Relaxed structures: Pm-3m YPt3(110) on P3221 SiO2(01-11)

4 cells of YPt3(110) on 3 of SiO2(01-11), with [1-1-1] along [1-213]; the film is strained by +3.2% and +2.5% in the plane and −1.8% along its normal. The learned potential PET-MAD placed the film on the substrate, for up to three pairs of terminations. DFT then relaxed up to 6 Å on each side of the interface, with the rest of the substrate held and the rest of the film rigid, and the same atoms of each slab alone.

The interface (108 O, 48 Pt, 54 Si and 16 Y atoms), relaxed in r2SCAN+rVV10:
226
Lattice="-2.437 6.8404 0 -12.185 -6.8404 0 0 0 43.2" pbc="T T F"
O -13.514 -1.362 6.522
O -8.64 -1.362 6.522
O -3.766 -1.362 6.522
O -10.377 -3.368 7.321
O -7.94 3.472 7.321
O -3.065 3.472 7.321
Si -9.454 -2.025 7.636
Si -4.58 -2.025 7.636
Si -2.143 4.815 7.636
O -12.298 -5.225 7.786
O -9.861 1.616 7.786
O -4.987 1.616 7.786
Si -10.875 -4.575 8.206
Si -8.438 2.265 8.206
Si -3.564 2.265 8.206
O -12.319 0.99 8.335
O -7.445 0.99 8.335
O -2.571 0.99 8.335
O -10.539 -0.976 8.425
O -5.665 -0.976 8.425
O -3.228 5.864 8.425
Si -10.815 0.562 8.491
Si -5.941 0.562 8.491
Si -1.067 0.562 8.491
O -13.479 -2.534 8.994
O -8.605 -2.534 8.994
O -6.168 4.306 8.994
O -11.085 -4.132 9.767
O -8.648 2.708 9.767
O -3.774 2.708 9.767
O -10.47 0.84 10.437
O -5.596 0.84 10.437
O -0.722 0.84 10.437
Si -13.465 -2.137 10.525
Si -8.591 -2.137 10.525
Si -6.154 4.703 10.525
O -12.473 -0.868 10.809
O -7.599 -0.867 10.809
O -2.725 -0.868 10.809
Si -12.012 -4.604 10.959
Si -9.575 2.236 10.959
Si -4.701 2.236 10.959
O -10.006 -1.704 11.16
O -5.132 -1.704 11.16
O -2.695 5.136 11.16
O -13.042 -3.454 11.388
O -8.168 -3.454 11.388
Si -11.025 -0.511 11.379
Si -6.151 -0.511 11.379
Si -1.277 -0.511 11.379
O -5.731 3.386 11.388
O -11.078 -4.918 12.215
O -8.641 1.922 12.215
O -3.767 1.922 12.215
O -11.078 -0.194 12.955
O -6.204 -0.194 12.955
O -1.33 -0.194 12.955
Si -11.053 -4.657 13.81
Si -8.616 2.183 13.81
Si -3.742 2.183 13.81
O -12.947 -1.725 13.958
O -8.073 -1.725 13.958
O -3.199 -1.725 13.958
O -10.093 -3.396 14.131
O -7.656 3.445 14.131
O -2.782 3.444 14.131
Si -12.012 -0.438 14.246
Si -7.138 -0.438 14.246
Si -2.264 -0.438 14.246
O -12.53 -4.321 14.361
O -10.093 2.519 14.361
O -5.219 2.519 14.361
O -12.947 0.849 14.533
O -8.073 0.849 14.533
O -3.199 0.849 14.533
Si -13.49 -3.06 14.681
Si -8.616 -3.06 14.681
Si -6.179 3.78 14.681
O -11.078 -0.683 15.536
O -6.204 -0.683 15.536
O -1.33 -0.683 15.536
O -13.515 -2.799 16.277
O -8.641 -2.799 16.277
O -6.204 4.042 16.277
Si -11.053 -0.421 17.132
Si -6.179 -0.421 17.132
Si -1.305 -0.421 17.132
O -10.51 -4.33 17.28
O -8.073 2.51 17.28
O -3.199 2.51 17.28
O -10.093 0.84 17.452
O -5.219 0.84 17.452
O -0.345 0.84 17.452
Si -9.575 -3.043 17.567
Si -7.138 3.797 17.567
Si -2.264 3.797 17.567
O -12.53 -0.085 17.682
O -7.656 -0.085 17.682
O -2.782 -0.085 17.682
O -10.51 -1.756 17.855
O -5.636 -1.756 17.855
O -3.199 5.085 17.855
Si -11.053 -5.665 18.003
Si -8.616 1.176 18.003
Si -3.742 1.176 18.003
O -8.641 -3.287 18.858
O -6.204 3.553 18.858
O -1.33 3.553 18.858
O -11.078 -5.403 19.598
O -8.641 1.437 19.598
O -3.767 1.437 19.598
Si -6.151 3.889 20.433
Si -13.512 -3.058 20.47
Si -8.593 -3.059 20.459
O -10.604 -0.12 20.479
O -5.656 -0.033 20.64
O -7.637 -1.786 20.698
O -0.598 -0.131 20.682
O -5.176 5.151 20.715
O -12.532 -1.815 20.773
Si -9.607 1.103 20.832
Si -11.944 -5.622 20.944
O -5.195 -2.625 20.942
Si -4.718 1.26 20.912
O -10.06 -2.695 21.037
O -5.628 2.56 21.148
O -2.795 4.124 21.053
O -12.983 -4.413 21.156
O -8.022 -4.397 21.177
Si -11.059 -1.441 21.301
Si -6.189 -1.411 21.283
Si -3.718 5.422 21.363
O -8.612 0.576 21.993
O -10.986 -5.691 22.265
O -3.92 1.104 22.304
O -6.259 -1.275 22.883
O -11.089 -1.078 22.878
O -3.845 5.761 22.934
Si -8.496 1.034 23.526
O -7.471 2.271 23.543
O -12.787 -2.863 23.635
O -5.784 4.259 23.77
Si -10.919 -5.636 23.882
O -9.995 1.417 23.925
Si -3.784 1.369 23.901
O -2.649 2.492 24.141
O -8.002 -2.821 24.23
Si -11.969 -1.546 24.165
Si -2.395 -1.334 24.202
Si -7.04 -1.52 24.26
O -12.398 -5.362 24.542
O -9.887 -4.547 24.516
O -13.03 -0.287 24.501
O -7.969 -0.16 24.512
O -3.319 -0.04 24.516
Si -6.45 2.998 24.583
O -5.126 1.921 24.702
Si -1.176 2.866 24.724
Si -8.252 -4.327 24.891
O -11.106 -1.869 25.463
O -6.062 -1.429 25.514
O -3.926 5.192 25.501
Pt -7.57 3.628 26.471
Y -2.447 6.582 26.596
Pt -12.983 -2.922 26.688
Y -9.936 -2.966 26.93
Y -6.958 0.063 26.915
Pt -9.882 1.933 26.962
Y -4.567 3.515 26.958
Pt -2.159 1.713 27.274
Pt -7.233 -2.496 28.347
Pt -9.469 -0.563 28.38
Pt -11.884 0.906 28.424
Pt -4.522 0.897 28.442
Pt -11.759 -4.482 28.462
Pt -2.262 -0.712 28.491
Pt -6.881 2.389 28.561
Pt -2.447 4.477 28.576
Y -11.944 -1.673 29.735
Y -4.687 -1.74 29.697
Pt -9.566 -3.314 29.8
Pt -7.029 -0.063 29.786
Pt -14.303 0.014 29.791
Pt -4.694 3.49 29.849
Y -9.502 1.819 29.892
Y -2.159 1.802 29.953
Pt -7.095 -2.498 31.248
Pt -9.521 -0.828 31.244
Pt -11.959 0.862 31.249
Pt -11.909 -4.217 31.262
Pt -2.227 -0.841 31.269
Pt -4.665 0.847 31.264
Pt -7.061 2.583 31.274
Pt -2.185 4.351 31.295
Y -9.515 -3.39 32.676
Pt -11.954 -1.679 32.666
Pt -4.642 -1.679 32.666
Y -14.389 0.031 32.676
Y -7.079 0.03 32.676
Pt -9.516 1.741 32.666
Pt -2.205 1.741 32.666
Y -4.641 3.451 32.676
Pt -11.975 -4.228 34.016
Pt -7.053 -2.549 34.015
Pt -9.538 -0.807 34.016
Pt -2.227 -0.807 34.016
Pt -11.927 0.871 34.015
Pt -4.616 0.871 34.015
Pt -7.101 2.613 34.016
Pt -2.179 4.291 34.015
Pt -9.509 -3.381 35.501
Pt -14.383 0.039 35.501
Pt -7.072 0.039 35.501
Pt -4.635 3.46 35.501
Y -11.951 -1.676 35.595
Y -4.64 -1.676 35.595
Y -9.514 1.744 35.595
Y -2.203 1.744 35.595
Pt -11.882 -4.286 36.697
Pt -7.142 -2.478 36.698
Pt -9.445 -0.866 36.697
Pt -2.134 -0.866 36.697
Pt -12.016 0.942 36.698
Pt -4.705 0.942 36.698
Pt -7.008 2.554 36.697
Pt -2.268 4.362 36.698

The strained slab of Pm-3m YPt3(110) alone (48 Pt and 16 Y atoms), relaxed in r2SCAN+rVV10:
64
Lattice="-2.437 6.8404 0 -12.185 -6.8404 0 0 0 23.04" pbc="T T F"
Y -9.519 -3.401 6.699
Y -14.393 0.02 6.699
Y -7.082 0.019 6.699
Y -4.645 3.44 6.699
Pt -11.955 -1.691 6.883
Pt -4.644 -1.691 6.883
Pt -9.518 1.729 6.883
Pt -2.207 1.729 6.883
Pt -11.943 -4.272 7.976
Pt -7.093 -2.531 7.976
Pt -9.506 -0.851 7.976
Pt -2.195 -0.851 7.976
Pt -11.967 0.89 7.976
Pt -4.656 0.89 7.976
Pt -7.069 2.569 7.976
Pt -2.219 4.31 7.976
Pt -9.518 -3.402 9.445
Pt -14.392 0.019 9.445
Pt -7.081 0.019 9.445
Pt -4.644 3.439 9.445
Y -11.955 -1.692 9.54
Y -4.644 -1.692 9.54
Y -9.518 1.728 9.54
Y -2.207 1.728 9.54
Pt -11.933 -4.271 10.903
Pt -7.103 -2.534 10.902
Pt -9.496 -0.851 10.903
Pt -2.185 -0.851 10.903
Pt -11.977 0.886 10.902
Pt -4.666 0.886 10.902
Pt -7.059 2.57 10.903
Pt -2.229 4.306 10.902
Y -9.518 -3.403 12.333
Pt -11.956 -1.692 12.323
Pt -4.645 -1.692 12.323
Y -14.392 0.017 12.333
Y -7.081 0.017 12.333
Pt -9.519 1.728 12.323
Pt -2.208 1.728 12.323
Y -4.644 3.437 12.333
Pt -11.977 -4.241 13.673
Pt -7.056 -2.563 13.672
Pt -9.54 -0.821 13.673
Pt -2.229 -0.821 13.673
Pt -11.93 0.857 13.672
Pt -4.619 0.857 13.672
Pt -7.103 2.599 13.673
Pt -2.182 4.278 13.672
Pt -9.512 -3.394 15.157
Pt -14.386 0.026 15.157
Pt -7.075 0.026 15.157
Pt -4.638 3.446 15.157
Y -11.953 -1.69 15.252
Y -4.642 -1.69 15.252
Y -9.516 1.731 15.252
Y -2.205 1.731 15.252
Pt -11.884 -4.299 16.354
Pt -7.144 -2.492 16.354
Pt -9.447 -0.879 16.354
Pt -2.136 -0.879 16.354
Pt -12.018 0.928 16.354
Pt -4.707 0.928 16.354
Pt -7.01 2.541 16.354
Pt -2.27 4.349 16.354

The interface (108 O, 48 Pt, 54 Si and 16 Y atoms), relaxed in r2SCAN+rVV10:
226
Lattice="-2.437 6.8404 0 -12.185 -6.8404 0 0 0 44.8" pbc="T T F"
O -13.514 -1.362 7.056
O -8.64 -1.362 7.056
O -3.766 -1.362 7.056
O -10.377 -3.368 7.855
O -7.94 3.472 7.855
O -3.065 3.472 7.855
Si -9.454 -2.025 8.17
Si -4.58 -2.025 8.17
Si -2.143 4.815 8.17
O -12.298 -5.225 8.32
O -9.861 1.616 8.32
O -4.987 1.616 8.32
Si -10.875 -4.575 8.74
Si -8.438 2.265 8.74
Si -3.564 2.265 8.74
O -12.319 0.99 8.868
O -7.445 0.99 8.868
O -2.571 0.99 8.868
O -10.539 -0.976 8.959
O -5.665 -0.976 8.959
Si -10.815 0.562 9.025
Si -5.941 0.562 9.025
Si -1.067 0.562 9.025
O -3.228 5.864 8.959
O -13.479 -2.534 9.528
O -8.605 -2.534 9.528
O -6.168 4.306 9.528
O -11.085 -4.132 10.301
O -8.648 2.708 10.301
O -3.774 2.708 10.301
O -10.47 0.84 10.971
O -5.596 0.84 10.971
O -0.722 0.84 10.971
Si -13.465 -2.137 11.059
Si -8.591 -2.137 11.059
Si -6.154 4.703 11.059
O -12.473 -0.868 11.343
O -7.599 -0.867 11.343
O -2.725 -0.868 11.343
Si -12.012 -4.604 11.493
Si -9.575 2.236 11.493
Si -4.701 2.236 11.493
O -10.006 -1.704 11.694
O -5.132 -1.704 11.694
O -2.695 5.136 11.694
O -13.042 -3.454 11.922
O -8.168 -3.454 11.922
Si -11.025 -0.511 11.913
Si -6.151 -0.511 11.913
Si -1.277 -0.511 11.913
O -5.731 3.386 11.922
O -11.078 -4.918 12.748
O -8.641 1.922 12.748
O -3.767 1.922 12.748
O -11.078 -0.194 13.489
O -6.204 -0.194 13.489
O -1.33 -0.194 13.489
Si -11.053 -4.657 14.344
Si -8.616 2.183 14.344
Si -3.742 2.183 14.344
O -12.947 -1.725 14.492
O -8.073 -1.725 14.492
O -3.199 -1.725 14.492
O -10.093 -3.396 14.664
O -7.656 3.445 14.664
O -2.782 3.444 14.664
Si -12.012 -0.438 14.779
Si -7.138 -0.438 14.779
Si -2.264 -0.438 14.779
O -12.53 -4.321 14.894
O -10.093 2.519 14.894
O -5.219 2.519 14.894
O -12.947 0.849 15.067
O -8.073 0.849 15.067
O -3.199 0.849 15.067
Si -13.49 -3.06 15.215
Si -8.616 -3.06 15.215
Si -6.179 3.78 15.215
O -11.078 -0.683 16.07
O -6.204 -0.683 16.07
O -1.33 -0.683 16.07
O -13.515 -2.799 16.81
O -8.641 -2.799 16.81
O -6.204 4.042 16.81
Si -11.053 -0.421 17.665
Si -6.179 -0.421 17.665
Si -1.305 -0.421 17.665
O -10.51 -4.33 17.814
O -8.073 2.51 17.814
O -3.199 2.51 17.814
O -10.093 0.84 17.986
O -5.219 0.84 17.986
O -0.345 0.84 17.986
Si -9.575 -3.043 18.101
Si -7.138 3.797 18.101
Si -2.264 3.797 18.101
O -12.53 -0.085 18.216
O -7.656 -0.085 18.216
O -2.782 -0.085 18.216
O -10.51 -1.756 18.388
O -5.636 -1.756 18.388
O -3.199 5.085 18.388
Si -11.053 -5.665 18.536
Si -8.616 1.176 18.536
Si -3.742 1.176 18.536
O -8.641 -3.287 19.391
O -6.204 3.553 19.391
O -1.33 3.553 19.391
O -11.078 -5.403 20.132
O -8.641 1.437 20.132
O -3.767 1.437 20.132
Si -13.484 -3.043 20.992
Si -8.579 -2.957 20.985
O -10.605 -0.017 21.033
Si -6.175 3.793 21
O -0.809 -0.133 21.15
O -12.524 -1.781 21.28
O -7.577 -1.723 21.298
O -5.229 5.064 21.311
Si -12.04 -5.695 21.386
O -5.476 -0.119 21.418
Si -9.619 1.217 21.393
O -10.042 -2.567 21.537
Si -4.591 1.229 21.527
O -2.787 4.116 21.516
O -5.208 -2.737 21.574
O -12.938 -4.388 21.687
O -8.046 -4.294 21.711
O -5.597 2.475 21.713
Si -11.07 -1.349 21.818
Si -3.753 5.359 21.892
Si -6.133 -1.476 21.994
O -11.028 -6.011 22.591
O -8.693 0.862 22.647
O -3.623 1.179 22.838
O -11.117 -0.997 23.4
O -3.781 5.521 23.489
O -6.248 -1.392 23.605
Si -11.031 -5.489 24.109
O -9.987 -4.26 24.227
O -13.058 -2.518 24.223
Si -8.623 1.182 24.229
O -7.548 2.366 24.428
O -12.533 -5.119 24.512
Si -3.603 1.3 24.464
Si -12.111 -1.262 24.644
O -5.651 4.085 24.727
O -10.09 1.544 24.774
Si -4.559 5.276 24.896
Si -7.097 -1.374 24.982
O -8.16 -0.172 24.961
O -13.029 0.069 25.017
O -2.678 2.544 25.002
O -2.988 -0.117 25.06
O -5.109 1.511 25.052
O -7.911 -2.776 25.184
Si -1.079 3.007 25.203
Si -8.746 -4.206 25.306
Si -6.266 2.705 25.396
O -11.407 -1.406 26.08
O -3.574 5.009 26.121
O -6.234 -1.288 26.348
Pt -12.167 -3.185 27.131
Pt -2.734 0.544 27.171
Pt -9.566 -4.295 27.401
Y -7.138 -2.99 27.644
Y -12.614 -0.194 27.616
Pt -6.825 2.825 27.616
Y -3.053 3.645 27.754
Y -5.522 0.218 27.856
Pt -8.641 0.872 28.053
Pt -10.033 -1.607 28.397
Pt -0.658 1.587 28.393
Pt -5.507 5.101 28.402
Pt -12.895 -2.363 29.637
Pt -7.684 -0.962 29.625
Pt -10.755 1.166 29.558
Pt -2.995 6.025 29.574
Pt -10.631 -4.134 29.731
Pt -5.359 -2.42 29.694
Pt -3.091 1.018 29.673
Pt -5.293 2.686 29.724
Y -7.984 1.76 30.819
Pt -12.912 0.151 30.921
Pt -5.509 0.166 30.941
Pt -7.911 -3.324 30.954
Pt -3.013 3.573 30.977
Y -3.004 -1.558 31.122
Y -10.389 -1.513 31.053
Y -0.694 1.824 31.123
Pt -10.363 -4.156 32.449
Pt -12.8 -2.445 32.449
Pt -5.489 -2.445 32.449
Pt -7.926 -0.735 32.449
Pt -10.363 0.975 32.449
Pt -3.052 0.975 32.449
Pt -5.489 2.685 32.449
Pt -3.052 6.105 32.449
Y -7.931 -3.297 33.842
Y -12.805 0.124 33.842
Y -5.494 0.123 33.842
Y -3.057 3.544 33.842
Pt -12.836 -4.982 33.913
Pt -10.399 -1.562 33.913
Pt -3.088 -1.562 33.913
Pt -7.962 1.858 33.913
Pt -10.408 -4.122 35.192
Pt -7.971 -0.702 35.192
Pt -5.534 2.719 35.192
Pt -3.097 6.139 35.192
Pt -12.754 -2.471 35.319
Pt -5.443 -2.471 35.319
Pt -10.317 0.949 35.319
Pt -3.006 0.949 35.319
Pt -7.72 -3.43 36.614
Pt -12.594 -0.01 36.614
Pt -5.283 -0.01 36.614
Pt -2.846 3.41 36.614
Y -12.677 -5.087 36.823
Y -10.24 -1.667 36.823
Y -7.803 1.753 36.823
Y -5.366 5.174 36.823
Pt -9.889 -4.461 37.741
Pt -7.452 -1.041 37.741
Pt -5.015 2.379 37.741
Pt -2.578 5.799 37.741

The strained slab of Pm-3m YPt3(110) alone (48 Pt and 16 Y atoms), relaxed in r2SCAN+rVV10:
64
Lattice="-2.437 6.8404 0 -12.185 -6.8404 0 0 0 24" pbc="T T F"
Pt -10.874 0.482 6.687
Pt -12.163 -1.864 6.906
Pt -1.871 0.477 7.259
Pt -7.017 2.873 7.419
Pt -12.669 -4.267 7.637
Pt -8.488 0.816 7.697
Y -7.73 -3.536 7.785
Y -13.376 0.415 7.811
Y -3.135 3.51 7.835
Y -5.54 0.183 7.878
Pt -3.158 -1.709 7.988
Pt -9.814 -1.626 7.961
Pt -10.375 -4.004 9.299
Pt -5.474 -2.381 9.328
Pt -10.687 1.008 9.326
Pt -3.231 6.015 9.342
Pt -13.001 -2.261 9.374
Pt -7.733 -0.976 9.428
Pt -3.232 0.978 9.385
Pt -5.398 2.674 9.395
Y -8.003 1.778 10.578
Y -0.702 1.877 10.632
Pt -7.971 -3.369 10.704
Y -10.452 -1.551 10.742
Pt -5.558 0.146 10.727
Pt -12.97 0.193 10.695
Pt -3.095 3.542 10.706
Y -3.126 -1.59 10.823
Pt -10.427 -4.158 12.151
Pt -12.864 -2.448 12.151
Pt -5.553 -2.448 12.151
Pt -7.99 -0.738 12.151
Pt -10.427 0.972 12.151
Pt -3.116 0.972 12.151
Pt -5.553 2.683 12.151
Pt -3.116 6.103 12.151
Y -7.995 -3.299 13.544
Y -12.869 0.121 13.544
Y -5.558 0.121 13.544
Y -3.121 3.541 13.544
Pt -10.463 -1.565 13.616
Pt -3.152 -1.565 13.616
Pt -8.026 1.856 13.616
Pt -0.715 1.856 13.616
Pt -10.473 -4.124 14.894
Pt -8.036 -0.704 14.894
Pt -5.598 2.716 14.894
Pt -3.162 6.137 14.894
Pt -12.818 -2.473 15.021
Pt -5.507 -2.473 15.021
Pt -10.381 0.947 15.021
Pt -3.07 0.947 15.021
Pt -7.784 -3.433 16.316
Pt -12.658 -0.012 16.316
Pt -5.347 -0.012 16.316
Pt -2.91 3.408 16.316
Y -12.741 -5.089 16.525
Y -10.304 -1.669 16.525
Y -2.993 -1.669 16.525
Y -7.867 1.751 16.525
Pt -9.953 -4.464 17.443
Pt -7.516 -1.043 17.443
Pt -5.079 2.377 17.443
Pt -2.642 5.797 17.443

The interface (108 O, 48 Pt, 54 Si and 16 Y atoms), relaxed in r2SCAN+rVV10:
226
Lattice="-2.437 6.8404 0 -12.185 -6.8404 0 0 0 43.2" pbc="T T F"
O -13.514 -1.362 6.609
O -8.64 -1.362 6.609
O -3.766 -1.362 6.609
O -10.377 -3.368 7.408
O -7.94 3.472 7.408
O -3.065 3.472 7.408
Si -9.454 -2.025 7.723
Si -4.58 -2.025 7.723
Si -2.143 4.815 7.723
O -12.298 -5.225 7.873
O -9.861 1.616 7.873
O -4.987 1.616 7.873
Si -10.875 -4.575 8.293
Si -8.438 2.265 8.293
Si -3.564 2.265 8.293
O -12.319 0.99 8.422
O -7.445 0.99 8.422
O -2.571 0.99 8.422
O -10.539 -0.976 8.512
O -5.665 -0.976 8.512
O -3.228 5.864 8.512
Si -10.815 0.562 8.579
Si -5.941 0.562 8.579
Si -1.067 0.562 8.579
O -13.479 -2.534 9.081
O -8.605 -2.534 9.081
O -6.168 4.306 9.081
O -11.085 -4.132 9.854
O -8.648 2.708 9.854
O -3.774 2.708 9.854
O -10.47 0.84 10.524
O -5.596 0.84 10.524
O -0.722 0.84 10.524
Si -13.465 -2.137 10.612
Si -8.591 -2.137 10.612
Si -6.154 4.703 10.612
O -12.473 -0.868 10.896
O -7.599 -0.867 10.896
O -2.725 -0.868 10.896
Si -12.012 -4.604 11.046
Si -9.575 2.236 11.046
Si -4.701 2.236 11.046
O -10.006 -1.704 11.247
O -5.132 -1.704 11.247
O -2.695 5.136 11.247
O -13.042 -3.454 11.475
O -8.168 -3.454 11.475
Si -11.025 -0.511 11.466
Si -6.151 -0.511 11.466
Si -1.277 -0.511 11.466
O -5.731 3.386 11.475
O -11.078 -4.918 12.302
O -8.641 1.922 12.302
O -3.767 1.922 12.302
O -11.078 -0.194 13.042
O -6.204 -0.194 13.042
O -1.33 -0.194 13.042
Si -11.053 -4.657 13.897
Si -8.616 2.183 13.897
Si -3.742 2.183 13.897
O -12.947 -1.725 14.046
O -8.073 -1.725 14.046
O -3.199 -1.725 14.046
O -10.093 -3.396 14.218
O -7.656 3.445 14.218
O -2.782 3.444 14.218
Si -12.012 -0.438 14.333
Si -7.138 -0.438 14.333
Si -2.264 -0.438 14.333
O -12.53 -4.321 14.448
O -10.093 2.519 14.448
O -5.219 2.519 14.448
O -12.947 0.849 14.62
O -8.073 0.849 14.62
O -3.199 0.849 14.62
Si -13.49 -3.06 14.768
Si -8.616 -3.06 14.768
Si -6.179 3.78 14.768
O -11.078 -0.683 15.623
O -6.204 -0.683 15.623
O -1.33 -0.683 15.623
O -13.515 -2.799 16.364
O -8.641 -2.799 16.364
O -6.204 4.042 16.364
Si -11.053 -0.421 17.219
Si -6.179 -0.421 17.219
Si -1.305 -0.421 17.219
O -10.51 -4.33 17.367
O -8.073 2.51 17.367
O -3.199 2.51 17.367
O -10.093 0.84 17.539
O -5.219 0.84 17.539
O -0.345 0.84 17.539
Si -9.575 -3.043 17.654
Si -7.138 3.797 17.654
Si -2.264 3.797 17.654
O -12.53 -0.085 17.769
O -7.656 -0.085 17.769
O -2.782 -0.085 17.769
O -10.51 -1.756 17.942
O -5.636 -1.756 17.942
O -3.199 5.085 17.942
Si -11.053 -5.665 18.09
Si -8.616 1.176 18.09
Si -3.742 1.176 18.09
O -8.641 -3.287 18.945
O -6.204 3.553 18.945
O -1.33 3.553 18.945
O -11.078 -5.403 19.685
O -8.641 1.437 19.685
O -3.767 1.437 19.685
Si -8.584 -2.991 20.549
O -0.832 -0.097 20.482
Si -6.188 3.798 20.539
Si -13.508 -3.028 20.552
O -10.594 -0.069 20.621
O -5.259 5.088 20.79
Si -12.088 -5.683 20.899
O -12.519 -1.801 20.882
O -7.602 -1.746 20.901
O -5.519 -0.117 20.904
Si -9.616 1.175 20.949
Si -4.63 1.228 21.05
O -5.23 -2.746 21.086
O -10.051 -2.624 21.101
O -2.807 4.184 21.069
O -13.001 -4.395 21.238
O -8.035 -4.332 21.259
O -5.629 2.475 21.252
Si -3.783 5.456 21.309
Si -11.057 -1.397 21.427
Si -6.128 -1.479 21.52
O -11.142 -6.052 22.134
O -8.734 0.783 22.237
O -3.69 1.179 22.369
O -3.862 5.878 22.855
O -11.062 -1.075 23.02
O -6.117 -1.367 23.137
Si -11.004 -5.556 23.658
O -9.873 -4.397 23.701
O -13.005 -2.573 23.832
Si -8.553 1.128 23.798
O -5.696 4.265 23.806
O -7.553 2.384 23.857
Si -3.633 1.392 23.98
O -12.444 -5.133 24.202
Si -4.682 5.487 24.195
Si -12.086 -1.312 24.267
O -7.909 -2.828 24.388
Si -6.978 -1.517 24.495
O -12.987 0.011 24.526
O -9.974 1.442 24.524
O -2.627 2.551 24.452
O -7.942 -0.181 24.555
O -3.15 -0.031 24.631
O -5.115 1.788 24.564
Si -6.282 3.004 24.673
Si -8.684 -4.204 24.821
Si -1.083 2.973 24.807
O -3.649 5.042 25.312
O -11.459 -1.507 25.742
O -6.098 -1.512 25.88
Pt -9.72 -4.373 26.839
Pt -12.189 -3.246 26.793
Pt -7.007 3.647 26.754
Pt -3.006 5.939 26.95
Pt -8.065 -0.789 26.954
Pt -2.761 0.613 27.043
Pt -10.025 0.854 26.976
Pt -4.93 2.128 26.986
Y -12.43 -0.393 27.605
Y -5.267 -0.467 27.81
Y -7.421 -3.455 28.097
Y -2.579 3.285 28.053
Pt -12.337 -5.425 28.189
Pt -10.06 -1.961 28.294
Pt -7.535 1.51 28.304
Pt -5.123 4.922 28.309
Pt -9.994 -4.537 29.564
Pt -12.401 -2.745 29.571
Pt -5.067 -2.744 29.565
Pt -7.526 -1.015 29.606
Pt -10.069 0.699 29.579
Pt -2.73 0.69 29.632
Pt -5.043 2.316 29.588
Pt -2.564 5.819 29.589
Pt -12.394 -0.203 30.85
Pt -7.542 -3.621 30.932
Pt -5.103 -0.214 30.895
Pt -2.642 3.242 30.926
Y -12.415 -5.32 30.999
Y -9.968 -1.924 31.022
Y -7.542 1.524 31.039
Y -5.074 4.926 31.032
Pt -9.984 -4.468 32.388
Pt -12.394 -2.779 32.391
Pt -5.083 -2.779 32.391
Pt -7.547 -1.048 32.388
Pt -9.957 0.641 32.391
Pt -2.646 0.641 32.391
Pt -5.11 2.372 32.388
Pt -2.673 5.792 32.388
Y -7.536 -3.622 33.77
Y -12.41 -0.202 33.77
Y -5.099 -0.202 33.77
Y -2.662 3.218 33.77
Pt -12.408 -5.331 33.871
Pt -9.971 -1.911 33.871
Pt -7.534 1.509 33.871
Pt -5.097 4.929 33.871
Pt -9.981 -4.465 35.347
Pt -12.392 -2.778 35.346
Pt -5.081 -2.778 35.346
Pt -7.544 -1.045 35.347
Pt -9.955 0.642 35.346
Pt -2.644 0.642 35.346
Pt -5.107 2.375 35.347
Pt -2.67 5.795 35.347
Pt -7.53 -3.622 36.443
Pt -12.404 -0.202 36.443
Pt -5.093 -0.202 36.443
Pt -2.656 3.218 36.443
Y -12.409 -5.331 36.624
Y -9.972 -1.911 36.624
Y -7.535 1.51 36.624
Y -5.098 4.93 36.624

The strained slab of Pm-3m YPt3(110) alone (48 Pt and 16 Y atoms), relaxed in r2SCAN+rVV10:
64
Lattice="-2.437 6.8404 0 -12.185 -6.8404 0 0 0 23.04" pbc="T T F"
Pt -9.889 -4.502 6.707
Pt -12.152 -2.923 6.666
Pt -7.785 -0.854 6.666
Pt -10.048 0.724 6.708
Pt -2.739 0.726 6.708
Pt -5.017 2.34 6.707
Pt -7.279 3.918 6.667
Pt -2.913 5.988 6.666
Y -7.461 -3.502 7.773
Y -12.479 -0.277 7.771
Y -5.169 -0.276 7.772
Y -2.587 3.34 7.772
Pt -12.406 -5.309 7.966
Pt -9.97 -1.889 7.955
Pt -7.533 1.531 7.965
Pt -5.096 4.952 7.955
Pt -12.389 -2.763 9.349
Pt -5.078 -2.763 9.35
Pt -7.553 -1.016 9.349
Pt -2.678 5.825 9.348
Pt -9.919 -4.486 9.354
Pt -10.022 0.705 9.356
Pt -2.711 0.705 9.355
Pt -5.045 2.355 9.355
Pt -7.526 -3.588 10.678
Pt -12.415 -0.193 10.678
Pt -5.104 -0.193 10.678
Pt -2.652 3.253 10.678
Y -12.409 -5.31 10.757
Y -9.971 -1.891 10.752
Y -7.534 1.53 10.757
Y -5.097 4.95 10.752
Pt -9.985 -4.446 12.126
Pt -12.395 -2.756 12.129
Pt -5.083 -2.756 12.129
Pt -7.548 -1.026 12.126
Pt -9.958 0.664 12.129
Pt -2.647 0.664 12.129
Pt -5.111 2.395 12.126
Pt -2.674 5.815 12.126
Y -7.537 -3.599 13.507
Y -12.411 -0.179 13.507
Y -5.099 -0.179 13.507
Y -2.663 3.241 13.507
Pt -12.409 -5.309 13.608
Pt -9.972 -1.889 13.608
Pt -7.535 1.532 13.608
Pt -5.098 4.952 13.608
Pt -9.982 -4.442 15.084
Pt -12.393 -2.756 15.084
Pt -5.082 -2.756 15.084
Pt -7.545 -1.022 15.084
Pt -9.956 0.665 15.084
Pt -2.645 0.665 15.084
Pt -5.108 2.398 15.084
Pt -2.671 5.818 15.084
Pt -7.531 -3.6 16.18
Pt -12.405 -0.179 16.18
Pt -5.094 -0.179 16.18
Pt -2.657 3.241 16.18
Y -12.409 -5.308 16.362
Y -9.972 -1.888 16.362
Y -7.535 1.532 16.362
Y -5.098 4.952 16.362
